Relaxed surfaces of Ni3GaSb (P-6m2)

Miller indices refer to the conventional cell with roughly a = 4.0 Å, c = 5.1 Å. A slab's termination, or an adsorbate's site, needn't be the most stable one. Unless it was free, the lattice is the bulk crystal's, which may come from another functional.

A (0001) slab (2 Ga, 6 Ni and 2 Sb atoms), relaxed in RPBE with the first 5 atoms held:
10
Lattice="4.0621 0 0 -2.0311 3.5179 0 0 0 23.2976" pbc="T T F"
Ni 0 0 9.7
Sb 2.031 1.173 10.999
Ni 0 0 12.298
Ni 2.031 1.173 13.578
Ga 0 2.345 13.578
Ni 0 0 7.324
Ga 0 2.345 7.937
Ni 2.031 1.173 8.456
Ni 0 0 14.854
Sb 2.031 1.173 16.114

A (0001) slab (2 Ga, 6 Ni and 2 Sb atoms), relaxed in RPBE with the first 6 atoms held:
10
Lattice="4.0621 0 0 -2.0311 3.5179 0 0 0 23.2976" pbc="T T F"
Ni 0 0 6.074
Ga 0 2.345 6.687
Ni 2.031 1.173 7.206
Ni 0 0 8.45
Sb 2.031 1.173 9.749
Ni 0 0 11.048
Ni 2.031 1.173 12.3
Ga 0 2.345 12.505
Ni 0 0 13.607
Sb 2.031 1.173 14.875

A (0001) slab with CO2H added as an adsorbate (1 C, 6 Ga, 1 H, 18 Ni, 2 O and 6 Sb atoms), relaxed in RPBE with the first 18 atoms held:
34
Lattice="0 7.0358 0 -6.0932 3.5179 0 0 0 23.2976" pbc="T T F"
Sb -2.031 1.173 5.933
Sb -4.062 4.691 5.933
Sb 0 4.691 5.933
Ni 0 0 7.193
Ni -2.031 3.518 7.193
Ni -4.062 7.036 7.193
Ni -2.031 1.173 8.469
Ga -4.062 2.345 8.469
Ga 0 2.345 8.469
Ni -4.062 4.691 8.469
Ni 0 4.691 8.469
Ga -2.031 5.863 8.469
Ni 0 0 9.749
Ni -2.031 3.518 9.749
Ni -4.062 7.036 9.749
Sb -2.031 1.173 11.048
Sb -4.062 4.691 11.048
Sb 0 4.691 11.048
Ni -4.096 7.023 12.302
Ni -6.056 3.508 12.356
Ni -2.03 3.528 12.395
Ni -2.103 8.145 13.549
Ni -4.003 4.693 13.633
Ga -6.083 5.862 13.556
Ni -6.085 8.247 13.609
Ga -4.097 2.401 14.104
Ga -1.988 5.802 14.235
Ni -4.108 7.02 14.658
Ni -0.084 0.248 14.81
Ni -1.873 3.302 14.838
C -0.581 1.23 16.386
O -1.199 2.335 16.431
H -5.916 3.417 17.508
O -0.301 0.739 17.631

A (0001) slab with CO2H added as an adsorbate (1 C, 6 Ga, 1 H, 18 Ni, 2 O and 6 Sb atoms), relaxed in RPBE with the first 18 atoms held:
34
Lattice="0 7.0358 0 -6.0932 3.5179 0 0 0 23.2976" pbc="T T F"
Sb -2.031 1.173 5.933
Sb -4.062 4.691 5.933
Sb 0 4.691 5.933
Ni 0 0 7.193
Ni -2.031 3.518 7.193
Ni -4.062 7.036 7.193
Ni -2.031 1.173 8.469
Ga -4.062 2.345 8.469
Ga 0 2.345 8.469
Ni -4.062 4.691 8.469
Ni 0 4.691 8.469
Ga -2.031 5.863 8.469
Ni 0 0 9.749
Ni -2.031 3.518 9.749
Ni -4.062 7.036 9.749
Sb -2.031 1.173 11.048
Sb -4.062 4.691 11.048
Sb 0 4.691 11.048
Ni -4.05 7.077 12.307
Ni -2.03 3.513 12.384
Ni -0.034 6.996 12.366
Ni -4.097 4.784 13.547
Ni -1.994 1.16 13.604
Ni -0.019 4.627 13.621
Ga -4.068 9.381 13.613
Ga -1.971 5.865 14.036
Ga -0.065 2.338 14.286
Ni -4.043 7.081 14.66
Ni -5.847 3.469 14.831
Ni -2.242 3.508 14.811
C -4.962 3.415 16.531
O -3.438 3.465 16.494
H -3.131 3.422 17.425
O -5.425 3.345 17.639

A (0001) slab with CO2H added as an adsorbate (1 C, 6 Ga, 1 H, 18 Ni, 2 O and 6 Sb atoms), relaxed in RPBE with the first 18 atoms held:
34
Lattice="0 7.0358 0 -6.0932 3.5179 0 0 0 23.2976" pbc="T T F"
Sb -2.031 1.173 5.933
Sb -4.062 4.691 5.933
Sb 0 4.691 5.933
Ni 0 0 7.193
Ni -2.031 3.518 7.193
Ni -4.062 7.036 7.193
Ni -2.031 1.173 8.469
Ga -4.062 2.345 8.469
Ga 0 2.345 8.469
Ni -4.062 4.691 8.469
Ni 0 4.691 8.469
Ga -2.031 5.863 8.469
Ni 0 0 9.749
Ni -2.031 3.518 9.749
Ni -4.062 7.036 9.749
Sb -2.031 1.173 11.048
Sb -4.062 4.691 11.048
Sb 0 4.691 11.048
Ni -0.027 7.02 12.305
Ni -2.01 3.516 12.394
Ni -4.053 7.055 12.394
Ni -4.126 4.654 13.549
Ni -2.004 1.204 13.597
Ni -6.053 8.216 13.597
Ga -2.037 5.86 13.657
Ga -0.022 2.403 14.08
Ga -4.023 9.333 14.08
Ni -0.023 7.023 14.646
Ni -2.106 3.704 14.835
Ni -3.938 6.878 14.835
O -2.405 4.313 16.644
O -3.561 6.314 16.644
C -2.963 5.325 17.177
H -2.918 5.351 18.284

A (0001) slab with CO2H added as an adsorbate (1 C, 6 Ga, 1 H, 18 Ni, 2 O and 6 Sb atoms), relaxed in RPBE with the first 18 atoms held:
34
Lattice="0 7.0358 0 -6.0932 3.5179 0 0 0 23.2976" pbc="T T F"
Sb -2.031 1.173 5.933
Sb -4.062 4.691 5.933
Sb 0 4.691 5.933
Ni 0 0 7.193
Ni -2.031 3.518 7.193
Ni -4.062 7.036 7.193
Ni -2.031 1.173 8.469
Ga -4.062 2.345 8.469
Ga 0 2.345 8.469
Ni -4.062 4.691 8.469
Ni 0 4.691 8.469
Ga -2.031 5.863 8.469
Ni 0 0 9.749
Ni -2.031 3.518 9.749
Ni -4.062 7.036 9.749
Sb -2.031 1.173 11.048
Sb -4.062 4.691 11.048
Sb 0 4.691 11.048
Ni 0 0.021 12.368
Ni -2.024 3.509 12.354
Ni -4.069 7.026 12.354
Ga 0 2.334 13.581
Ni -4 4.676 13.596
Ni 0 4.769 13.552
Ni -2.093 8.194 13.596
Ga -4.06 2.372 14.144
Ga -2.033 5.89 14.144
Ni -1.869 3.482 14.748
Ni -4.224 7 14.748
Ni 0 0.148 14.796
O 0 2.985 16.389
O 0 0.702 16.644
C 0 1.905 17.064
H 0 2.003 18.171

A (0001) slab (6 Ga, 18 Ni and 6 Sb atoms), relaxed in RPBE with the first 18 atoms held:
30
Lattice="0 7.0358 0 -6.0932 3.5179 0 0 0 23.2976" pbc="T T F"
Sb -2.031 1.173 5.933
Sb -4.062 4.691 5.933
Sb 0 4.691 5.933
Ni 0 0 7.193
Ni -2.031 3.518 7.193
Ni -4.062 7.036 7.193
Ni -2.031 1.173 8.469
Ga -4.062 2.345 8.469
Ga 0 2.345 8.469
Ni -4.062 4.691 8.469
Ni 0 4.691 8.469
Ga -2.031 5.863 8.469
Ni 0 0 9.749
Ni -2.031 3.518 9.749
Ni -4.062 7.036 9.749
Sb -2.031 1.173 11.048
Sb -4.062 4.691 11.048
Sb 0 4.691 11.048
Ni -2.031 3.526 12.349
Ni -4.055 7.032 12.349
Ni -0.007 7.032 12.348
Ni -2.031 1.185 13.587
Ni -4.073 4.684 13.586
Ni -6.083 8.203 13.587
Ga -2.031 5.863 14.033
Ga -4.062 2.345 14.124
Ga 0 2.346 14.124
Ni -2.032 3.53 14.708
Ni -4.052 7.029 14.708
Ni -0.01 7.03 14.707
